Relaxed structures from a DFT study of the Rh vacancy on Rh-terminated Pnma Rh2Si(100)

They can include metastable forms and reference structures, such as a clean host or a free molecule. Learned potentials proposed many of the starting structures, and made any amorphous part.

A slab (Rh51Si32), relaxed in r2SCAN with the first 36 atoms held:
83
Lattice="7.8453 -7.3621 0 7.8453 7.3621 0 0 0 24" pbc="T T F"
Si 2.942 -0.783 6.5
Si 6.865 -0.783 6.5
Si 10.787 -0.783 6.5
Si 14.71 -0.783 6.5
Si 4.903 -4.464 6.789
Si 8.826 -4.464 6.789
Si 4.903 2.898 6.789
Si 8.826 2.898 6.789
Rh 0.981 0.515 7.143
Rh 4.903 0.515 7.143
Rh 8.826 0.515 7.143
Rh 12.749 0.515 7.143
Rh 4.903 -2.239 7.865
Rh 8.826 -2.239 7.865
Rh 12.749 -2.239 7.865
Rh 8.826 5.123 7.865
Rh 6.865 -5.123 8.154
Rh 2.942 2.239 8.154
Rh 6.865 2.239 8.154
Rh 10.787 2.239 8.154
Rh 2.942 -0.515 8.875
Rh 6.865 -0.515 8.875
Rh 10.787 -0.515 8.875
Rh 14.71 -0.515 8.875
Si 6.865 -2.898 9.23
Si 10.787 -2.898 9.23
Si 6.865 4.464 9.23
Si 10.787 4.464 9.23
Si 0.981 0.783 9.519
Si 4.903 0.783 9.519
Si 8.826 0.783 9.519
Si 12.749 0.783 9.519
Rh 4.903 -4.196 9.873
Rh 8.826 -4.196 9.873
Rh 4.903 3.166 9.873
Rh 8.826 3.166 9.873
Rh 4.903 -1.451 10.567
Rh 8.826 -1.469 10.577
Rh 12.749 -1.45 10.567
Rh 8.826 5.9 10.558
Rh 6.867 -5.9 10.868
Rh 6.873 1.44 10.875
Rh 10.779 1.44 10.875
Rh 2.94 1.462 10.868
Rh 6.879 4.193 11.619
Rh 10.773 4.193 11.619
Rh 6.851 -3.182 11.66
Rh 10.802 -3.182 11.659
Si 2.952 -0.8 11.981
Si 6.843 -0.798 12.006
Si 10.809 -0.798 12.006
Si 14.7 -0.8 11.981
Si 8.826 -4.463 12.197
Si 8.826 2.874 12.232
Si 4.902 -4.442 12.257
Si 4.905 2.92 12.257
Rh 0.981 0.479 12.459
Rh 8.826 0.457 12.527
Rh 4.884 0.553 12.517
Rh 12.768 0.553 12.517
Rh 4.852 -2.168 13.29
Rh 12.8 -2.168 13.29
Rh 8.826 5.166 13.333
Rh 8.827 -2.338 13.477
Rh 6.874 2.199 13.628
Rh 10.778 2.199 13.628
Rh 7.086 -5.115 13.79
Rh 2.722 2.247 13.79
Rh 2.967 -0.451 14.385
Rh 6.828 -0.451 14.365
Rh 10.825 -0.451 14.365
Rh 14.685 -0.452 14.384
Si 6.771 -2.869 14.496
Si 10.883 -2.87 14.497
Si 6.892 4.429 14.543
Si 10.761 4.428 14.544
Si 0.981 0.815 14.735
Si 8.827 0.951 14.791
Si 4.857 1.068 14.767
Si 12.796 1.067 14.767
Rh 4.893 -4.047 15.28
Rh 8.826 3.228 15.298
Rh 4.915 3.315 15.281

A slab (Rh51Si32), relaxed in r2SCAN with the first 36 atoms held:
83
Lattice="7.8453 -7.3621 0 7.8453 7.3621 0 0 0 24" pbc="T T F"
Si 2.942 -0.783 6.5
Si 6.865 -0.783 6.5
Si 10.787 -0.783 6.5
Si 14.71 -0.783 6.5
Si 4.903 -4.464 6.789
Si 8.826 -4.464 6.789
Si 4.903 2.898 6.789
Si 8.826 2.898 6.789
Rh 0.981 0.515 7.143
Rh 4.903 0.515 7.143
Rh 8.826 0.515 7.143
Rh 12.749 0.515 7.143
Rh 4.903 -2.239 7.865
Rh 8.826 -2.239 7.865
Rh 12.749 -2.239 7.865
Rh 8.826 5.123 7.865
Rh 6.865 -5.123 8.154
Rh 2.942 2.239 8.154
Rh 6.865 2.239 8.154
Rh 10.787 2.239 8.154
Rh 2.942 -0.515 8.875
Rh 6.865 -0.515 8.875
Rh 10.787 -0.515 8.875
Rh 14.71 -0.515 8.875
Si 6.865 -2.898 9.23
Si 10.787 -2.898 9.23
Si 6.865 4.464 9.23
Si 10.787 4.464 9.23
Si 0.981 0.783 9.519
Si 4.903 0.783 9.519
Si 8.826 0.783 9.519
Si 12.749 0.783 9.519
Rh 4.903 -4.196 9.873
Rh 8.826 -4.196 9.873
Rh 4.903 3.166 9.873
Rh 8.826 3.166 9.873
Rh 4.903 -1.462 10.557
Rh 8.825 -1.45 10.567
Rh 12.749 -1.468 10.577
Rh 8.827 5.912 10.567
Rh 6.856 -5.921 10.875
Rh 10.795 1.441 10.875
Rh 2.944 1.462 10.868
Rh 6.863 1.462 10.868
Rh 6.851 -3.168 11.619
Rh 10.801 4.194 11.619
Rh 10.774 -3.18 11.659
Rh 6.878 4.182 11.659
Si 2.932 -0.798 11.98
Si 6.874 -0.798 11.98
Si 10.766 -0.797 12.005
Si 14.731 -0.797 12.005
Si 4.903 -4.488 12.232
Si 4.903 2.9 12.196
Si 8.826 -4.441 12.257
Si 8.826 2.92 12.257
Rh 4.903 0.48 12.459
Rh 12.749 0.458 12.528
Rh 1 0.553 12.517
Rh 8.807 0.553 12.516
Rh 4.903 -2.196 13.332
Rh 8.775 -2.167 13.29
Rh 8.877 5.195 13.29
Rh 12.749 -2.335 13.477
Rh 6.855 -5.162 13.626
Rh 10.796 2.2 13.626
Rh 3.16 2.248 13.786
Rh 6.646 2.248 13.786
Rh 2.917 -0.45 14.383
Rh 6.889 -0.45 14.383
Rh 10.751 -0.45 14.365
Rh 14.747 -0.45 14.365
Si 6.838 -2.933 14.541
Si 10.693 -2.869 14.495
Si 10.814 4.429 14.542
Si 6.959 4.493 14.495
Si 4.903 0.817 14.735
Si 8.872 -6.296 14.767
Si 12.749 0.952 14.792
Si 8.78 1.066 14.767
Rh 4.903 -4.133 15.296
Rh 8.816 -4.048 15.278
Rh 8.837 3.314 15.278

A slab (Rh51Si32), relaxed in r2SCAN with the first 36 atoms held:
83
Lattice="7.8453 -7.3621 0 7.8453 7.3621 0 0 0 24" pbc="T T F"
Si 2.942 -0.783 6.5
Si 6.865 -0.783 6.5
Si 10.787 -0.783 6.5
Si 14.71 -0.783 6.5
Si 4.903 -4.464 6.789
Si 8.826 -4.464 6.789
Si 4.903 2.898 6.789
Si 8.826 2.898 6.789
Rh 0.981 0.515 7.143
Rh 4.903 0.515 7.143
Rh 8.826 0.515 7.143
Rh 12.749 0.515 7.143
Rh 4.903 -2.239 7.865
Rh 8.826 -2.239 7.865
Rh 12.749 -2.239 7.865
Rh 8.826 5.123 7.865
Rh 6.865 -5.123 8.154
Rh 2.942 2.239 8.154
Rh 6.865 2.239 8.154
Rh 10.787 2.239 8.154
Rh 2.942 -0.515 8.875
Rh 6.865 -0.515 8.875
Rh 10.787 -0.515 8.875
Rh 14.71 -0.515 8.875
Si 6.865 -2.898 9.23
Si 10.787 -2.898 9.23
Si 6.865 4.464 9.23
Si 10.787 4.464 9.23
Si 0.981 0.783 9.519
Si 4.903 0.783 9.519
Si 8.826 0.783 9.519
Si 12.749 0.783 9.519
Rh 4.903 -4.196 9.873
Rh 8.826 -4.196 9.873
Rh 4.903 3.166 9.873
Rh 8.826 3.166 9.873
Rh 4.895 -1.465 10.563
Rh 8.828 -1.448 10.575
Rh 12.746 -1.448 10.575
Rh 8.834 5.897 10.563
Rh 6.865 -5.914 10.853
Rh 2.942 1.439 10.859
Rh 6.864 1.448 10.853
Rh 10.787 1.466 10.883
Rh 6.884 -3.155 11.628
Rh 10.787 -3.168 11.634
Rh 6.845 4.207 11.628
Rh 10.787 4.158 11.666
Si 2.942 -0.811 11.991
Si 6.88 -0.791 11.979
Si 10.787 -0.785 12.01
Si 14.694 -0.791 11.979
Si 4.909 -4.453 12.243
Si 8.837 -4.438 12.24
Si 4.893 2.924 12.239
Si 8.82 2.909 12.243
Rh 0.967 0.505 12.494
Rh 4.917 0.504 12.494
Rh 8.853 0.511 12.513
Rh 12.722 0.51 12.513
Rh 4.929 -2.19 13.318
Rh 8.8 5.172 13.318
Rh 8.912 -2.168 13.352
Rh 12.662 -2.168 13.352
Rh 6.872 -5.144 13.614
Rh 2.942 2.125 13.585
Rh 6.858 2.218 13.615
Rh 10.787 2.075 13.793
Rh 6.899 -0.453 14.347
Rh 14.675 -0.453 14.347
Rh 2.942 -0.49 14.359
Si 10.787 -3.056 14.492
Si 10.787 4.372 14.483
Si 6.918 -2.9 14.551
Si 6.811 4.463 14.552
Si 8.756 1.112 14.748
Si 12.818 1.112 14.749
Si 8.815 -6.427 14.773
Si 4.914 0.935 14.773
Rh 8.839 -4.156 15.267
Rh 4.946 -4.03 15.311
Rh 4.89 3.206 15.267
Rh 8.783 3.332 15.312

A slab (Rh51Si32), relaxed in r2SCAN with the first 36 atoms held:
83
Lattice="7.8453 -7.3621 0 7.8453 7.3621 0 0 0 24" pbc="T T F"
Si 2.942 -0.783 6.5
Si 6.865 -0.783 6.5
Si 10.787 -0.783 6.5
Si 14.71 -0.783 6.5
Si 4.903 -4.464 6.789
Si 8.826 -4.464 6.789
Si 4.903 2.898 6.789
Si 8.826 2.898 6.789
Rh 0.981 0.515 7.143
Rh 4.903 0.515 7.143
Rh 8.826 0.515 7.143
Rh 12.749 0.515 7.143
Rh 4.903 -2.239 7.865
Rh 8.826 -2.239 7.865
Rh 12.749 -2.239 7.865
Rh 8.826 5.123 7.865
Rh 6.865 -5.123 8.154
Rh 2.942 2.239 8.154
Rh 6.865 2.239 8.154
Rh 10.787 2.239 8.154
Rh 2.942 -0.515 8.875
Rh 6.865 -0.515 8.875
Rh 10.787 -0.515 8.875
Rh 14.71 -0.515 8.875
Si 6.865 -2.898 9.23
Si 10.787 -2.898 9.23
Si 6.865 4.464 9.23
Si 10.787 4.464 9.23
Si 0.981 0.783 9.519
Si 4.903 0.783 9.519
Si 8.826 0.783 9.519
Si 12.749 0.783 9.519
Rh 4.903 -4.196 9.873
Rh 8.826 -4.196 9.873
Rh 4.903 3.166 9.873
Rh 8.826 3.166 9.873
Rh 8.834 5.884 10.547
Rh 4.917 -1.47 10.551
Rh 8.819 -1.46 10.571
Rh 12.734 -1.46 10.567
Rh 6.879 -5.92 10.845
Rh 6.867 1.464 10.842
Rh 2.934 1.438 10.855
Rh 10.782 1.473 10.852
Rh 6.851 4.233 11.637
Rh 10.795 4.209 11.635
Rh 6.913 -3.178 11.675
Rh 10.757 -3.192 11.652
Si 6.876 -0.782 11.933
Si 10.782 -0.787 11.918
Si 14.675 -0.772 11.946
Si 2.97 -0.796 11.976
Si 8.832 -4.524 12.243
Si 8.816 2.9 12.221
Si 4.888 -4.419 12.333
Si 4.918 2.959 12.299
Rh 0.983 0.409 12.495
Rh 4.926 0.524 12.476
Rh 8.853 0.492 12.489
Rh 12.7 0.519 12.494
Rh 4.962 -2.13 13.282
Rh 12.58 -2.122 13.364
Rh 6.898 -5.267 13.545
Rh 8.985 -2.092 13.458
Rh 8.812 5.016 13.463
Rh 2.939 2.097 13.572
Rh 6.881 2.223 13.562
Rh 10.7 2.188 13.57
Rh 6.919 -0.479 14.314
Rh 14.663 -0.521 14.318
Si 6.914 -3.001 14.409
Rh 2.975 -0.503 14.355
Si 6.716 4.423 14.426
Si 10.881 4.419 14.414
Si 10.78 -3.101 14.542
Si 9.266 -0.007 14.698
Si 0.967 0.841 14.776
Si 12.688 0.773 14.802
Si 4.972 0.924 14.769
Rh 4.9 -4.214 15.084
Rh 8.811 -4.23 15.214
Rh 4.887 3.195 15.246
Rh 10.754 1.141 15.904
